Relaxed structures: KAuS3

In KAuS3, every K atom was replaced by Na or Cs. Each began in the structure of KAuS3, and the atoms and the lattice relaxed within its symmetry.

KAuS3 (C2/c), relaxed in mBEEF (VASP):
{"group": "C2/c", "cell": {"a": 6.453, "b": 12.441, "c": 7.619, "beta": 97.62}, "sites": [["Au", "4e", 0, 0.4138, 0.25], ["K", "4e", 0, 0.1407, 0.25], ["S", "4e", 0, 0.1884, 0.75], ["S", "8f", 0.2166, 0.0907, 0.8964]]}

KAuS3 (C2/c), relaxed in HSEsol (our DFT code):
{"group": "C2/c", "cell": {"a": 6.305, "b": 11.972, "c": 7.195, "beta": 102.56}, "sites": [["Au", "4e", 0, 0.425, 0.25], ["K", "4e", 0, 0.1466, 0.25], ["S", "4e", 0, 0.1875, 0.75], ["S", "8f", 0.2316, 0.0847, 0.9161]]}

NaAuS3 (C2/c), relaxed in PBEsol (our DFT code):
{"group": "C2/c", "cell": {"a": 6.413, "b": 10.476, "c": 6.869, "beta": 97.87}, "sites": [["Au", "4e", 0, 0.4325, 0.75], ["Na", "4e", 0, 0.1468, 0.75], ["S", "4e", 0, 0.1952, 0.25], ["S", "8f", 0.2185, 0.0756, 0.4209]]}

NaAuS3 (C2/c), relaxed in r2SCAN (our DFT code):
{"group": "C2/c", "cell": {"a": 6.563, "b": 10.685, "c": 6.923, "beta": 95.16}, "sites": [["Au", "4e", 0, 0.4231, 0.75], ["Na", "4e", 0, 0.1401, 0.75], ["S", "4e", 0, 0.1966, 0.25], ["S", "8f", 0.2098, 0.08, 0.4109]]}

NaAuS3 (C2/c), relaxed in mBEEF (VASP):
{"group": "C2/c", "cell": {"a": 6.634, "b": 11.107, "c": 7.188, "beta": 90.38}, "sites": [["Au", "4e", 0, 0.4044, 0.75], ["Na", "4e", 0, 0.1223, 0.75], ["S", "4e", 0, 0.2023, 0.25], ["S", "8f", 0.1949, 0.0912, 0.1073]]}

NaAuS3 (C2/c), relaxed in HSEsol (our DFT code):
{"group": "C2/c", "cell": {"a": 6.452, "b": 10.649, "c": 6.912, "beta": 95.9}, "sites": [["Au", "4e", 0, 0.4234, 0.75], ["Na", "4e", 0, 0.1385, 0.75], ["S", "4e", 0, 0.1976, 0.25], ["S", "8f", 0.2103, 0.081, 0.4119]]}

CsAuS3 (C2/c), relaxed in PBEsol (our DFT code):
{"group": "C2/c", "cell": {"a": 6.214, "b": 13.275, "c": 7.298, "beta": 111.86}, "sites": [["Au", "4e", 0, 0.4247, 0.75], ["Cs", "4e", 0, 0.1482, 0.75], ["S", "4e", 0, 0.1824, 0.25], ["S", "8f", 0.2319, 0.4115, 0.5705]]}

CsAuS3 (C2/c), relaxed in r2SCAN (our DFT code):
{"group": "C2/c", "cell": {"a": 6.296, "b": 13.776, "c": 7.476, "beta": 111.81}, "sites": [["Au", "4e", 0, 0.4173, 0.75], ["Cs", "4e", 0, 0.1444, 0.75], ["S", "4e", 0, 0.1824, 0.25], ["S", "8f", 0.2347, 0.4076, 0.5782]]}

CsAuS3 (C2/c), relaxed in mBEEF (VASP):
{"group": "C2/c", "cell": {"a": 6.396, "b": 14.409, "c": 7.777, "beta": 108.72}, "sites": [["Au", "4e", 0, 0.4065, 0.75], ["Cs", "4e", 0, 0.1373, 0.75], ["S", "4e", 0, 0.1823, 0.25], ["S", "8f", 0.2483, 0.402, 0.5976]]}

CsAuS3 (C2/c), relaxed in HSEsol (our DFT code):
{"group": "C2/c", "cell": {"a": 6.224, "b": 13.493, "c": 7.373, "beta": 111.22}, "sites": [["Au", "4e", 0, 0.4195, 0.75], ["Cs", "4e", 0, 0.1451, 0.75], ["S", "4e", 0, 0.1822, 0.25], ["S", "8f", 0.2377, 0.4091, 0.5775]]}
